Relaxed point defects in AgF3 (C2/c)

Each is one defect in a periodic cell, named by the atoms that it adds and removes. Nearby atoms may have rearranged, and its site needn't be the most stable one. Unless it was free, the lattice is the bulk crystal's, which may come from another functional.

One F vacancy (Ag16F47, charge +1), relaxed in r2SCAN:
63
Lattice="5.0703 -8.7756 0.0318 5.0703 8.7756 0.0318 -1.5906 0 10.1989" pbc="T T T"
Ag 0.014 0.006 0.005
Ag 5.061 0.027 0.045
Ag 2.616 4.328 0.059
F 6.838 3.392 1.069
F 6.626 -2.598 1.219
F 9.187 -1.15 1.233
F 4.216 -7.035 1.317
F 6.729 -5.53 1.336
F 4.243 -4.238 1.268
F 1.628 -2.606 1.262
F 4.134 -1.093 1.281
F 1.542 0.14 1.331
F 6.618 0.156 1.299
F 4.099 1.807 1.375
F 4.141 4.555 1.375
Ag 7.146 -1.311 2.55
Ag 4.673 -5.693 2.602
Ag 2.114 -1.308 2.575
Ag 4.634 3.119 2.64
F 2.649 -2.691 3.773
F 7.625 -2.687 3.782
F 7.551 3.17 3.751
F 5.105 -7.062 3.878
F 5.147 -4.273 3.942
F 0.106 -1.179 3.919
F 2.655 0.089 3.904
F 7.724 0.068 3.857
F 5.121 1.749 3.877
F 5.155 4.546 3.911
F 5.15 -1.182 3.984
F 2.558 3.319 4.013
Ag 6.762 4.304 5.072
Ag 4.207 -0.036 5.179
Ag 9.298 -0.019 5.156
Ag 6.668 -4.356 5.255
F 3.238 -4.723 6.163
F 8.345 1.132 6.329
F 0.702 -0.132 6.423
F 3.257 1.115 6.364
F 5.779 2.609 6.44
F 5.975 5.476 6.376
F 3.236 7.064 6.411
F 5.708 -3.199 6.541
F 5.755 -0.152 6.471
F 0.722 2.648 6.525
F 3.193 4.313 6.457
F 3.435 -1.756 6.583
Ag 3.915 5.76 7.638
Ag 3.956 -3.212 7.706
Ag 1.327 1.268 7.7
Ag 6.413 1.31 7.675
F 7.056 2.693 8.831
F 4.498 7.13 8.839
F 4.571 -4.617 8.947
F 2.277 -3.041 8.943
F 1.98 -0.185 8.928
F 7.033 -0.108 8.942
F 1.944 2.578 8.949
F 4.71 4.393 8.852
F 4.448 1.063 8.975
F -0.61 1.166 9.038
F 1.934 5.475 9.02
Ag 1.19 -4.261 10.103

One F vacancy (Ag16F47, charge -1), loosely relaxed in r2SCAN:
63
Lattice="5.0703 -8.7756 0.0318 5.0703 8.7756 0.0318 -1.5906 0 10.1989" pbc="T T T"
Ag 2.619 4.333 0.055
F 6.756 3.309 1.107
F 1.654 -2.636 1.245
F 4.183 -7.019 1.319
F 4.231 -4.244 1.331
F 6.649 -2.625 1.267
F 4.143 -1.122 1.282
F 9.208 -1.131 1.254
F 1.576 0.134 1.299
F 6.628 0.126 1.28
F 4.137 1.756 1.325
F 1.72 3.183 1.286
F 4.161 4.541 1.332
Ag 4.675 -5.688 2.609
Ag 2.109 -1.316 2.568
Ag 7.145 -1.314 2.579
Ag 4.647 3.079 2.596
F 2.585 -2.712 3.796
F 7.583 -2.689 3.845
F 5.077 1.678 3.841
F 7.566 3.13 3.82
F 5.148 -7.071 3.857
F 5.13 -4.275 3.927
F 2.624 0.075 3.892
F 7.698 0.086 3.877
F 5.15 4.506 3.876
F 5.119 7.576 3.929
F 5.123 -1.217 4.018
F 2.571 3.262 3.963
Ag 6.749 4.319 5.081
Ag 6.701 -4.348 5.23
Ag 4.223 -0.01 5.182
Ag 9.3 -0.01 5.155
F 3.193 -4.632 6.224
F 3.317 1.207 6.33
F 8.405 1.177 6.343
F 5.908 5.519 6.324
F 0.74 -0.119 6.38
F 5.813 2.639 6.43
F 3.233 7.078 6.427
F 5.677 -3.23 6.498
F 5.846 -0.11 6.458
F 0.784 2.679 6.482
F 3.235 4.308 6.464
F 3.384 -1.575 6.614
Ag 3.901 5.753 7.645
Ag 3.964 -3.104 7.739
Ag 1.36 1.274 7.67
Ag 6.439 1.335 7.682
F 4.614 4.365 8.846
F 4.539 7.106 8.838
F 1.987 -0.199 8.916
F 7.042 -0.102 8.946
F 4.464 1.003 8.939
F 1.957 2.592 8.928
F 6.994 2.725 8.885
F 4.586 -4.59 9.016
F 2.259 -3.103 9.012
F -0.6 1.154 9.005
F 1.873 5.555 9.033
Ag 1.122 -4.277 10.146
Ag -1.561 0.012 10.197
Ag 3.484 -0.023 10.221

One Ag vacancy (Ag15F48, charge -3), loosely relaxed in r2SCAN:
63
Lattice="5.0703 -8.7756 0.0318 5.0703 8.7756 0.0318 -1.5906 0 10.1989" pbc="T T T"
F 4.141 -1.256 1.138
F 6.665 -5.628 1.169
F 3.942 -7.098 1.307
F 4.1 -4.309 1.253
F 6.646 -2.915 1.268
F 6.55 0.11 1.321
F 6.647 3.261 1.264
F 1.475 -2.724 1.373
F 1.432 0.006 1.391
F 4.163 1.608 1.398
F 4.085 4.373 1.367
F 8.802 -1.516 1.755
Ag 4.613 -5.797 2.487
Ag 7.137 -1.461 2.618
Ag 2.079 -1.331 2.554
Ag 4.666 2.964 2.671
F 5.465 -1.336 3.569
F 5.165 -7.149 3.739
F 5.199 -4.385 3.704
F 2.761 -2.684 3.767
F 2.697 0.102 3.808
F 7.789 0.018 3.925
F 7.629 3.175 3.918
F 7.665 -2.937 4.005
F 5.102 1.534 3.987
F 2.685 3.111 4.039
F 5.177 4.423 3.96
F 0.143 -1.313 4.061
Ag 1.74 -4.388 5.111
Ag 4.275 -0.001 5.127
Ag 1.739 4.385 5.113
Ag 4.275 8.774 5.128
F 5.865 -3.114 6.219
F 8.408 1.311 6.194
F 3.374 -4.424 6.295
F 0.922 -3.177 6.337
F 3.449 -1.536 6.268
F 0.761 -0.02 6.33
F 0.883 2.933 6.253
F 5.852 -0.103 6.449
F 5.788 2.683 6.486
F 3.384 7.145 6.515
F 3.351 4.382 6.553
F 3.085 1.334 6.687
Ag 3.883 -2.965 7.585
Ag 1.412 1.458 7.639
Ag 6.471 1.331 7.7
Ag 3.937 5.795 7.768
F -0.254 1.512 8.502
F 4.465 -4.374 8.889
F 4.387 -1.609 8.859
F 1.999 -0.111 8.935
F 7.117 -0.004 8.867
F 7.074 2.726 8.88
F 4.608 7.097 8.946
F 1.903 -3.261 8.992
F 1.902 2.913 8.989
F 4.45 4.308 9.003
F 4.408 1.256 9.117
F 1.885 5.628 9.087
Ag 0.944 -4.388 10.212
Ag 3.48 0 10.227
Ag 0.945 4.387 10.212

One interstitial F atom (Ag16F49, charge +1), loosely relaxed in r2SCAN:
65
Lattice="5.0703 -8.7756 0.0318 5.0703 8.7756 0.0318 -1.5906 0 10.1989" pbc="T T T"
F 9.11 -1.299 1.142
F 4.08 -1.144 1.222
F 6.718 3.192 1.224
F 4.114 -4.377 1.341
F 1.496 -0.024 1.251
F 6.606 0.041 1.304
F 4.303 1.78 1.322
F 4.259 4.568 1.289
F 4.048 -7.175 1.419
F 6.786 -5.311 1.403
F 1.69 -2.769 1.367
F 6.563 -2.743 1.375
F 1.674 1.864 1.357
Ag 2.159 -1.404 2.613
Ag 7.139 -1.382 2.591
Ag 4.746 3.118 2.611
Ag 4.536 -5.8 2.662
F 7.67 -2.736 3.838
F 7.736 0.039 3.843
F 5.089 -7.128 3.922
F 5.173 -4.372 3.892
F 2.669 -2.753 3.886
F 0.105 -1.21 3.881
F 5.12 -1.177 3.929
F 2.641 0.059 3.864
F 5.147 1.736 3.884
F 2.644 3.162 3.924
F 5.215 4.528 3.948
F 7.622 3.182 4.046
Ag 9.303 -0.067 5.144
Ag 4.227 0.005 5.123
Ag 1.724 4.33 5.109
Ag 6.777 4.397 5.228
F 5.887 -3.261 6.316
F 8.363 1.084 6.328
F 3.323 1.177 6.318
F 0.842 -3.146 6.371
F 3.317 -1.715 6.444
F 0.737 -0.131 6.379
F 5.804 -0.102 6.373
F 0.784 2.657 6.43
F 3.335 4.263 6.376
F 3.414 7.027 6.376
F 3.289 -4.504 6.454
F 5.85 2.708 6.502
Ag 3.964 5.673 7.62
Ag 3.929 -3.05 7.668
Ag 1.308 1.286 7.66
Ag 6.378 1.292 7.675
F 4.537 7.02 8.848
F 4.645 -4.429 8.921
F 4.523 -1.697 8.875
F 6.935 -0.21 8.863
F 1.891 -0.142 8.925
F 1.851 2.611 8.923
F 4.555 4.242 8.884
F 2.167 5.546 8.892
F 1.984 -3.296 9.037
F -0.738 1.076 8.97
F 4.395 1.118 9.018
F 6.96 2.577 8.963
Ag 1.001 -4.438 10.202
Ag 8.448 -0.098 10.189
Ag 3.446 -0.015 10.215
Ag 1.15 4.515 10.151

One interstitial F atom (Ag16F49, charge -1), loosely relaxed in r2SCAN:
65
Lattice="5.0703 -8.7756 0.0318 5.0703 8.7756 0.0318 -1.5906 0 10.1989" pbc="T T T"
Ag 0.049 0.033 0.003
F 7.635 -2.596 0.674
F 3.966 -1.13 1.106
F 4.314 -6.943 1.213
F 1.648 0.188 1.216
F 6.84 3.11 1.196
F 6.827 -5.269 1.305
F 4.107 -4.234 1.331
F 1.655 -2.651 1.309
F 6.492 -0.024 1.329
F 4.461 4.339 1.267
F 4.369 7.749 1.403
F 4.22 1.643 1.466
F 5.762 -2.702 2.171
Ag 2.136 -1.266 2.537
Ag 4.729 -5.673 2.572
Ag 4.792 3.041 2.647
Ag 7.01 -1.398 2.694
F 7.993 0.108 3.57
F 5.262 -7.089 3.754
F 2.665 -2.625 3.789
F 2.645 0.167 3.807
F 7.672 3.203 3.873
F 5.273 4.548 3.873
F 5.121 -4.398 4.038
F 7.685 -2.63 4.017
F 0.218 -1.253 3.95
F 5.18 1.766 4.042
F 2.658 3.214 3.977
F 5.159 -1.017 4.082
Ag 4.288 8.759 5.023
Ag 1.765 -4.391 5.082
Ag 1.742 4.4 5.146
Ag 4.17 0.114 5.23
F 8.352 1.193 6.136
F 3.325 -4.517 6.321
F 0.912 -3.214 6.316
F 5.879 -3.158 6.3
F 0.728 -0.013 6.323
F 3.428 4.358 6.325
F 3.27 -1.665 6.352
F 3.194 1.273 6.394
F 3.465 7.131 6.43
F 5.897 2.668 6.51
F 0.803 2.832 6.502
F 5.759 -0.083 6.569
Ag 3.818 -3.04 7.586
Ag 4.018 5.74 7.638
Ag 1.266 1.389 7.688
Ag 6.448 1.319 7.759
F 2.016 5.314 8.659
F 4.366 -4.435 8.806
F 4.348 -1.675 8.823
F 1.856 -0.112 8.849
F 4.319 -7.635 8.892
F 7.054 2.699 8.925
F 4.556 4.265 8.898
F 4.447 7.08 8.939
F 1.842 -3.148 9.037
F 4.375 1.182 9.042
F 6.974 -0.112 9.066
F 1.666 2.656 9.177
Ag 1.123 4.41 10.073
Ag 0.994 -4.389 10.21
Ag 3.396 -0.002 10.177

One interstitial Ag atom (Ag17F48, charge +3), loosely relaxed in r2SCAN:
65
Lattice="5.0703 -8.7756 0.0318 5.0703 8.7756 0.0318 -1.5906 0 10.1989" pbc="T T T"
Ag 7.537 -4.474 0.083
Ag 2.576 -4.072 0.069
Ag 4.735 -0.23 0.054
Ag 7.413 1.444 0.324
F 3.623 -1.292 1.191
F 9.01 -1.028 1.172
F 6.545 -5.647 1.266
F 6.679 3.478 1.264
F 3.908 -6.939 1.447
F 4.103 -4.07 1.395
F 6.43 -0.056 1.432
F 1.352 0.215 1.406
F 4.166 1.62 1.37
F 3.991 4.393 1.363
F 6.31 6.237 1.449
F 6.663 -2.814 1.492
Ag 4.717 -5.53 2.643
Ag 1.973 -1.261 2.618
Ag 4.639 3.007 2.626
Ag 7.244 -1.45 2.699
F 5.166 -6.985 3.814
F 2.764 -5.496 3.824
F 2.597 -2.645 3.798
F 5.136 -1.189 3.807
F 2.667 0.126 3.847
F 5.285 1.671 3.825
F 7.829 0.065 3.88
F 5.274 4.451 3.87
F 5.15 7.529 3.858
F 5.377 -4.146 3.964
F 7.854 -2.756 3.963
F 2.677 3.209 3.969
Ag -0.718 0.01 5.024
Ag 1.822 -4.355 5.06
Ag 4.298 -0.032 5.061
Ag 1.843 4.416 5.192
F 6.017 -0.098 6.138
F 0.88 -0.069 6.196
F 3.554 -7.53 6.261
F 3.393 -4.425 6.345
F 3.484 1.129 6.336
F 6.109 2.702 6.298
F 5.952 5.529 6.312
F 6.042 -3.178 6.434
F 3.47 -1.674 6.421
F 0.905 2.744 6.372
F 3.382 7.068 6.418
F 3.405 4.252 6.451
Ag 6.581 1.268 7.461
Ag 1.339 1.318 7.573
Ag 3.952 -3.04 7.67
Ag 3.951 5.727 7.657
F 1.755 -0.21 8.76
F 7.068 -0.157 8.778
F -0.614 1.11 8.939
F 1.819 2.583 8.929
F 4.608 4.36 8.941
F 4.534 7.053 8.88
F 4.434 -4.503 8.951
F 2.005 -3.034 9.045
F 4.459 -1.725 8.972
F 6.821 2.52 9.006
F 1.881 5.432 9.104
F 4.337 1.021 9.23
Ag 3.501 8.718 10.145

One interstitial Ag atom (Ag17F48, charge +1), loosely relaxed in r2SCAN:
65
Lattice="5.0703 -8.7756 0.0318 5.0703 8.7756 0.0318 -1.5906 0 10.1989" pbc="T T T"
F 1.708 3.111 1.112
F 4.098 -1.204 1.191
F 6.783 3.283 1.205
F 4.17 -6.967 1.322
F 4.237 -4.187 1.254
F 6.699 -2.91 1.335
F 1.578 -2.664 1.332
F 9.175 -1.107 1.278
F 1.553 0.114 1.298
F 4.256 1.762 1.319
F 4.084 4.546 1.29
F 6.601 -0.032 1.367
Ag 4.818 -5.599 2.543
Ag 7.219 -1.574 2.604
Ag 2.139 -1.316 2.565
Ag 7.212 1.699 2.583
Ag 4.539 3.16 2.611
F 5.093 -7.01 3.826
F 2.676 -2.672 3.808
F 7.825 -0.03 3.836
F 2.743 0.116 3.823
F 5.185 1.775 3.822
F 5.283 -4.22 3.872
F 7.755 -2.9 3.884
F 0.191 -1.189 3.938
F 5.247 -1.13 3.93
F 7.607 3.271 3.948
F 5.097 4.564 3.908
F 2.569 3.102 4.015
Ag -0.757 -0.034 5.125
Ag 4.276 -0.009 5.139
Ag 1.72 4.335 5.195
Ag 6.717 4.491 5.187
F 3.336 1.141 6.327
F 8.403 1.147 6.325
F 3.262 -4.44 6.394
F 5.881 -3.232 6.376
F 0.785 -0.131 6.415
F 5.836 -0.092 6.419
F 0.759 2.658 6.43
F 5.874 2.696 6.44
F 5.784 5.639 6.402
F 3.254 7.044 6.448
F 3.314 -1.699 6.457
F 3.281 4.234 6.488
Ag 3.905 -3.057 7.661
Ag 1.344 1.311 7.66
Ag 6.413 1.344 7.69
Ag 3.862 5.72 7.686
F 4.485 -4.532 8.863
F 4.49 -1.733 8.917
F 1.897 -0.128 8.907
F 1.927 2.658 8.885
F 6.951 2.699 8.93
F 4.514 4.331 8.942
F 4.434 7.083 8.89
F 1.985 -3.128 8.965
F 6.99 -0.078 8.975
F -0.646 1.141 8.988
F 1.9 5.541 8.981
F 4.426 1.131 9.055
Ag 0.979 4.335 10.129
Ag 1.044 -4.273 10.163
Ag -1.583 -0.001 10.189
Ag 3.451 -0.049 10.197

One interstitial Ag atom (Ag17F48, charge +2, atomic moments summing to 1 μB), relaxed in r2SCAN:
65
Lattice="5.0703 -8.7756 0.0318 5.0703 8.7756 0.0318 -1.5906 0 10.1989" pbc="T T T"
Ag 2.515 4.308 0.018
Ag 2.599 -4.077 0.08
Ag 7.4 1.474 0.355
F 3.651 -1.269 1.149
F 6.596 -5.631 1.203
F 8.988 -1.026 1.177
F 4.205 1.67 1.341
F 6.691 3.508 1.299
F 4.131 -4.081 1.398
F 1.262 -2.546 1.417
F 1.364 0.204 1.405
F 4.02 4.438 1.365
F 4.014 -6.989 1.453
F 6.664 -2.823 1.49
F 6.359 -0.083 1.453
Ag 4.701 -5.549 2.644
Ag 1.979 -1.26 2.618
Ag 4.652 3.038 2.618
Ag 7.214 -1.452 2.694
F 5.167 -6.958 3.841
F 2.581 -2.644 3.804
F 5.11 -1.206 3.807
F 2.667 0.137 3.843
F 5.284 1.689 3.81
F 2.698 -5.495 3.874
F 5.345 -4.171 3.932
F 7.828 -2.764 3.949
F 7.787 0.057 3.885
F 5.228 4.474 3.887
F 5.119 7.541 3.862
F 2.672 3.189 3.982
Ag -0.755 0.004 5.034
Ag 1.775 -4.347 5.085
Ag 4.296 -0.027 5.055
Ag 1.828 4.398 5.183
F 0.866 -0.077 6.192
F 6.01 -0.097 6.157
F 3.529 -7.535 6.272
F 3.37 -4.43 6.35
F 3.502 1.144 6.325
F 6.073 2.696 6.317
F 5.937 5.569 6.331
F 6.026 -3.18 6.405
F 3.477 -1.672 6.425
F 0.895 2.735 6.384
F 3.387 7.061 6.44
F 3.394 4.254 6.462
Ag 6.543 1.27 7.49
Ag 1.348 1.299 7.565
Ag 3.966 -3.051 7.661
Ag 3.945 5.717 7.681
F 1.786 -0.238 8.742
F 7.045 -0.155 8.798
F 4.467 -4.516 8.919
F 1.875 2.556 8.906
F 4.531 7.049 8.908
F 2.03 -3.051 9.047
F 4.501 -1.741 8.956
F -0.591 1.077 8.958
F 6.842 2.549 8.987
F 4.626 4.347 8.962
F 1.924 5.458 9.077
F 4.337 1.027 9.177
Ag 3.169 -0.213 10.22
Ag 3.489 8.718 10.159

F in place of one Ag atom (Ag15F49, charge -2), loosely relaxed in r2SCAN:
64
Lattice="5.0703 -8.7756 0.0318 5.0703 8.7756 0.0318 -1.5906 0 10.1989" pbc="T T T"
Ag 5.13 -0.034 0.062
Ag 0.061 0.094 0.055
F 3.992 -3.985 1.053
F 1.813 3.14 1.059
F 6.705 -2.708 1.176
F 6.719 3.367 1.202
F 1.52 -2.523 1.283
F 4.213 -1.117 1.338
F 9.233 -1.017 1.339
F 6.704 0.103 1.273
F 4.246 1.734 1.291
F 4.18 4.529 1.278
F 1.589 0.213 1.363
F 4.249 -6.825 1.515
F 4.783 -5.91 2.545
Ag 7.139 -1.408 2.529
Ag 2.083 -1.274 2.612
Ag 4.683 3.09 2.56
F 7.644 -2.801 3.757
F 2.563 -2.706 3.8
F 7.58 -0.076 3.842
F 5.121 1.702 3.819
F 5.272 -4.47 3.895
F 2.672 0.08 3.943
F 2.652 3.084 3.922
F 5.152 4.51 3.874
F 5.12 -1.227 3.96
F 7.547 3.154 3.982
F 5.125 7.36 4.071
F 0.04 1.19 4.249
Ag 1.696 4.289 5.063
Ag 6.739 4.392 5.131
Ag 4.292 -0.01 5.167
Ag 4.244 8.602 5.236
F 5.861 -3.254 6.261
F 3.305 4.322 6.323
F 5.865 5.612 6.314
F 3.306 7.149 6.288
F 3.246 -4.532 6.38
F 3.312 -1.738 6.398
F 5.88 -0.114 6.44
F 8.444 1.115 6.408
F 3.419 1.171 6.384
F 5.864 2.689 6.417
F 0.948 2.671 6.502
F 0.869 -0.123 6.675
Ag 3.869 -3.102 7.624
Ag 3.843 5.763 7.598
Ag 6.439 1.359 7.691
Ag 1.465 1.329 7.788
F 1.756 -3.055 8.841
F 4.43 -1.737 8.843
F 4.477 -4.52 8.858
F 2.066 2.764 8.937
F 6.866 2.767 8.922
F 4.403 4.344 8.911
F 4.323 7.127 8.857
F 6.934 -3.114 9.001
F 7.06 -0.013 9.033
F 4.442 1.08 8.994
F -0.574 1.227 9.046
F 1.93 -0.122 9.105
Ag 0.913 -4.215 10.121
Ag 1.019 4.4 10.131

F in place of one Ag atom (Ag15F49, charge -1, atomic moments summing to 1 μB), loosely relaxed in r2SCAN:
64
Lattice="5.0703 -8.7756 0.0318 5.0703 8.7756 0.0318 -1.5906 0 10.1989" pbc="T T T"
Ag 5.131 -0.03 0.056
Ag 0.061 0.085 0.052
F 3.999 -4.012 1.06
F 1.806 3.149 1.064
F 6.749 -2.673 1.234
F 6.714 3.363 1.197
F 1.529 -2.54 1.277
F 4.211 -1.129 1.306
F 6.703 0.092 1.321
F 1.601 0.2 1.333
F 4.242 1.734 1.274
F 4.167 4.527 1.256
F 9.26 -1.016 1.361
F 4.244 -6.839 1.537
Ag 4.686 3.088 2.546
F 4.792 -5.937 2.561
Ag 7.192 -1.389 2.583
Ag 2.105 -1.284 2.59
F 7.665 -2.806 3.787
F 2.567 -2.7 3.802
F 5.137 1.705 3.803
F 5.279 -4.478 3.913
F 2.68 0.077 3.924
F 2.657 3.093 3.928
F 5.163 4.508 3.859
F 5.157 -1.201 3.964
F 7.667 -0.048 3.954
F 7.566 3.161 4.002
F 5.129 7.386 4.081
F 5.036 -7.561 4.26
Ag 1.704 4.298 5.07
Ag 6.741 4.4 5.134
Ag 4.292 -0.003 5.159
Ag 4.242 8.611 5.253
F 5.865 -3.254 6.273
F 3.315 4.321 6.34
F 5.856 5.631 6.301
F 3.286 7.139 6.285
F 3.243 -4.511 6.395
F 3.307 -1.72 6.421
F 5.866 -0.102 6.442
F 8.42 1.086 6.437
F 3.396 1.171 6.359
F 5.872 2.698 6.423
F 0.917 2.662 6.456
F 0.796 -0.186 6.561
Ag 3.874 -3.086 7.64
Ag 3.843 5.754 7.597
Ag 1.411 1.307 7.721
Ag 6.426 1.365 7.706
F 1.762 -3.057 8.849
F 4.322 7.114 8.831
F 4.5 -4.515 8.869
F 4.442 -1.732 8.867
F 2.002 2.721 8.879
F 6.857 2.773 8.934
F 4.398 4.35 8.907
F 6.938 -3.114 8.999
F 1.932 -0.107 9.042
F 4.445 1.098 9.008
F -0.601 1.212 9.02
F 7.053 -0.015 9.05
Ag 0.92 -4.223 10.123
Ag 1.018 4.404 10.132

F in place of one Ag atom (Ag15F49, charge -3, atomic moments summing to 1 μB), loosely relaxed in r2SCAN:
64
Lattice="5.0703 -8.7756 0.0318 5.0703 8.7756 0.0318 -1.5906 0 10.1989" pbc="T T T"
Ag 5.18 -0.088 0.09
F 9.07 -0.733 0.243
F 6.687 -5.6 1.199
F 4.133 -4.267 1.228
F 3.95 -7.056 1.287
F 1.606 -2.646 1.301
F 4.242 -1.28 1.263
F 1.602 0.108 1.344
F 6.656 3.321 1.267
F 4.101 4.442 1.324
F 6.705 -2.791 1.365
F 6.623 0.081 1.449
F 4.252 1.644 1.389
F 4.177 7.475 1.591
Ag 4.567 -5.747 2.49
Ag 2.084 -1.262 2.558
Ag 7.035 -1.443 2.719
Ag 4.639 3.033 2.654
F 5.105 -4.326 3.71
F 5.028 -7.134 3.754
F 2.598 -2.649 3.82
F 2.509 0.16 3.885
F 7.554 3.182 3.935
F 5.108 4.493 3.944
F 7.57 -2.874 3.996
F 5.073 -1.148 3.968
F 7.603 -0.014 4.001
F 5.016 1.678 4.003
F 2.582 3.145 3.98
F 5.054 7.477 4.002
Ag 6.754 -4.355 5.138
Ag 9.283 0.015 5.145
Ag 6.753 4.42 5.144
Ag 4.115 0.07 5.233
F 8.407 1.332 6.215
F 0.889 2.974 6.174
F 3.304 -4.432 6.328
F 0.871 -3.121 6.311
F 5.856 -3.101 6.279
F 0.767 -0.016 6.297
F 3.383 7.11 6.446
F 3.406 -1.591 6.463
F 5.823 -0.009 6.477
F 3.358 4.366 6.513
F 3.135 1.335 6.623
F 5.764 2.771 6.613
Ag 1.428 1.362 7.607
Ag 3.921 -3.05 7.653
Ag 6.527 1.368 7.697
Ag 3.964 5.774 7.713
F -0.199 1.396 8.532
F 7.39 -0.07 8.613
F -0.397 -1.694 8.83
F 4.54 -4.528 8.872
F 4.555 -1.779 8.947
F 2.057 2.694 8.9
F 7.166 2.706 8.91
F 1.965 -3.294 8.964
F 2.195 -0.27 8.969
F 4.499 4.298 8.96
F 1.952 5.49 9.012
F 4.583 1.09 9.132
Ag 0.971 -4.369 10.194
Ag 0.984 4.327 10.182

Ag in place of one F atom (Ag17F47, charge +2), loosely relaxed in r2SCAN:
64
Lattice="5.0703 -8.7756 0.0318 5.0703 8.7756 0.0318 -1.5906 0 10.1989" pbc="T T T"
Ag 5.004 0.077 0.128
Ag 4.928 7.486 0.051
Ag 7.643 -4.229 0.192
F 6.523 -5.44 1.167
F 3.975 -1.101 1.23
F 1.272 -0.08 1.195
F 4.013 -4.338 1.335
F 6.56 3.266 1.261
F 6.376 6.119 1.316
F 4.011 -7.076 1.445
F 6.451 -2.532 1.446
F 4.032 1.772 1.38
F 8.754 -1.158 1.512
F 4.018 4.558 1.55
F 6.411 0.25 1.583
Ag 2.057 -1.311 2.488
Ag 4.657 -5.749 2.607
Ag 7.029 -1.235 2.738
Ag 4.67 3.042 2.656
F 2.708 -2.626 3.703
F 2.753 0.162 3.66
F 5.252 -4.285 3.837
F 0.205 -1.161 3.771
F 5.269 1.635 3.813
F 5.219 -7.067 3.904
F 7.68 -2.636 3.868
F 2.638 3.243 3.863
F 5.262 4.433 3.949
F 2.695 -5.612 3.958
F 5.135 -1.254 3.952
F 7.708 0.093 4.032
Ag 4.248 0.046 5.039
Ag 1.806 -4.377 5.098
Ag 6.813 -4.383 5.116
Ag -0.684 -0.042 5.074
F 3.417 1.346 6.142
F 3.412 -4.299 6.325
F 0.949 -3.139 6.258
F 1.04 -0.08 6.273
F 3.312 4.235 6.35
F 3.605 7.035 6.271
F 5.947 -3.23 6.376
F 3.316 -1.469 6.377
F 5.707 -0.196 6.446
F 3.623 -7.657 6.528
F 0.824 2.716 6.49
F 6.044 2.605 6.566
Ag 4.027 5.662 7.549
Ag 3.882 -2.804 7.638
Ag 1.524 1.276 7.625
Ag 4.053 -6.083 7.844
Ag 6.363 1.13 7.761
F 4.624 7.151 8.759
F 4.628 -4.262 8.908
F 1.974 -3.466 8.945
F 4.315 -1.48 8.949
F 6.945 -0.317 8.923
F 1.965 -0.147 8.893
F 4.489 4.258 8.902
F 7.287 2.403 8.959
F 1.691 2.614 9
F 4.386 1.265 9.184
F 2.133 5.819 9.379
Ag 6.015 4.277 10.226

Ag in place of one F atom (Ag17F47, charge +4), loosely relaxed in r2SCAN:
64
Lattice="5.0703 -8.7756 0.0318 5.0703 8.7756 0.0318 -1.5906 0 10.1989" pbc="T T T"
Ag 9.906 -0.325 0.284
Ag 2.533 1.425 0.65
F 3.272 -0.536 0.973
F 6.796 2.999 1.125
F 1.824 3.321 1.107
F 4.276 -4.681 1.176
F 8.715 -1.482 1.222
F 4.384 1.85 1.337
F 4.247 4.685 1.308
F 2.108 -3.019 1.447
F 6.486 0.063 1.426
F 4.246 -7.517 1.521
F 6.297 -2.664 1.49
Ag 2.63 -1.572 2.603
Ag 4.619 -5.926 2.651
Ag 7.032 -1.367 2.679
Ag 4.763 3.273 2.663
F 2.792 0.105 3.729
F 5.13 -4.393 3.806
F 5.032 -1.227 3.808
F 7.587 -2.733 3.921
F 7.632 0.061 3.939
F 5.145 1.861 3.889
F 2.595 3.223 3.909
F 4.994 7.629 3.899
F 5.124 -7.11 4.046
F 7.533 3.338 4.012
F 5.097 4.617 4.08
F 2.319 -2.635 4.164
Ag 6.742 -4.369 5.117
Ag 4.277 0.037 5.059
Ag 9.219 -0.015 5.179
Ag 6.683 4.442 5.312
F 0.791 0.005 6.196
F 3.446 1.252 6.248
F 5.801 -3.177 6.264
F 5.856 -0.104 6.253
F 0.75 2.829 6.348
F 8.375 1.213 6.426
F 3.241 4.45 6.401
F 3.241 -4.463 6.451
F 3.311 -1.662 6.478
F 5.857 2.738 6.493
F 3.481 7.189 6.55
F 5.817 5.589 6.594
Ag 1.396 1.414 7.458
Ag 6.465 1.281 7.586
Ag 3.93 -3.027 7.655
Ag 3.927 5.787 7.777
F 7.118 -0.203 8.611
F 2.042 -0.004 8.65
F 4.687 -4.397 8.897
F 4.547 -1.719 8.898
F 4.812 1.01 8.851
F 1.859 2.642 8.882
F 7.023 2.566 8.921
F 4.486 4.301 8.971
F 2.025 5.823 8.957
F 2.014 -3.322 9.067
F 4.34 7.077 9.287
F -0.592 1.004 9.639
Ag 3.591 -0.009 10.034
Ag 1.06 -4.569 10.152
Ag 6.178 -4.096 10.209
